Relaxed surfaces of WMo3Te8As8 (P3m1)

Miller indices refer to the conventional cell with roughly a = 7.1 Å, c = 11.8 Å. A slab's termination, or an adsorbate's site, needn't be the most stable one. Unless it was free, the lattice is the bulk crystal's, which may come from another functional.

A (10-13) slab (32 As, 12 Mo, 32 Te and 4 W atoms), relaxed in r2SCAN+rVV10 with the first 40 atoms held:
80
Lattice="7.1291 0 0 3.5645 21.9326 0 0 0 29.4378" pbc="T T F"
Te 3.565 0.295 12.039
Te 7.129 0.298 12.042
As 1.783 6.423 12.093
As 5.346 6.423 12.093
As 1.782 8.895 12.148
As 5.347 8.895 12.148
Te 3.565 15.102 12.331
Te 7.129 15.1 12.327
W 3.565 17.796 12.734
Mo 7.129 17.792 12.737
As 3.565 3.816 13.746
As 7.129 3.816 13.747
Te 5.348 19.622 13.692
Te 8.911 19.622 13.692
As 3.565 6.287 13.802
As 7.129 6.287 13.801
Te 5.346 12.496 13.983
Te 8.912 12.496 13.983
Mo 5.351 15.191 14.387
Mo 8.907 15.191 14.387
Te 3.565 17.014 15.346
Te 7.129 17.017 15.349
As 1.782 1.209 15.4
As 5.347 1.209 15.4
As 1.783 3.681 15.455
As 5.347 3.681 15.455
Te 3.565 9.887 15.634
Te 7.129 9.888 15.637
Mo 3.565 12.578 16.044
W 7.129 12.582 16.041
Te 5.346 14.408 16.999
Te 8.912 14.408 16.999
As 3.565 1.073 17.107
As 7.129 1.073 17.108
As 3.565 20.534 17.053
As 7.129 20.534 17.054
Te 1.781 7.282 17.29
Te 5.348 7.282 17.29
Mo 1.786 9.977 17.693
Mo 5.343 9.977 17.693
Te 1.782 1.207 7.449
Te 5.345 1.206 7.452
As 1.856 10.902 8.725
As 5.275 10.903 8.725
Te 3.565 20.295 8.991
Te 7.129 20.287 8.997
W 3.561 1.016 9.461
Mo 7.13 1.023 9.473
Te 1.781 2.912 10.317
Te 5.345 2.909 10.315
As 3.564 9.19 10.312
As 7.13 11.354 10.261
As 3.565 11.689 10.257
As 7.129 8.888 10.472
Te 5.347 17.709 10.674
Te 8.911 17.708 10.674
Mo 5.342 20.408 11.068
Mo 8.916 20.407 11.068
Te 3.564 3.983 18.376
Te 7.129 4.357 18.466
Te 3.565 11.815 18.636
Te 7.129 11.816 18.618
As 5.353 17.888 18.612
As 8.906 17.888 18.613
As 5.361 20.349 18.76
As 8.897 20.35 18.76
Mo 7.129 7.605 19.285
W 3.565 7.874 19.338
Mo 2.073 5.754 19.621
Mo 5.056 5.754 19.621
As 3.566 17.841 20.289
Te 1.697 9.494 20.411
Te 5.432 9.494 20.411
As 7.131 17.581 20.442
As 7.119 15.076 20.479
As 3.556 15.373 20.472
Te 7.129 6.034 21.457
Te 3.565 6.52 21.712
As 5.401 15.822 22.018
As 8.838 15.827 22.016
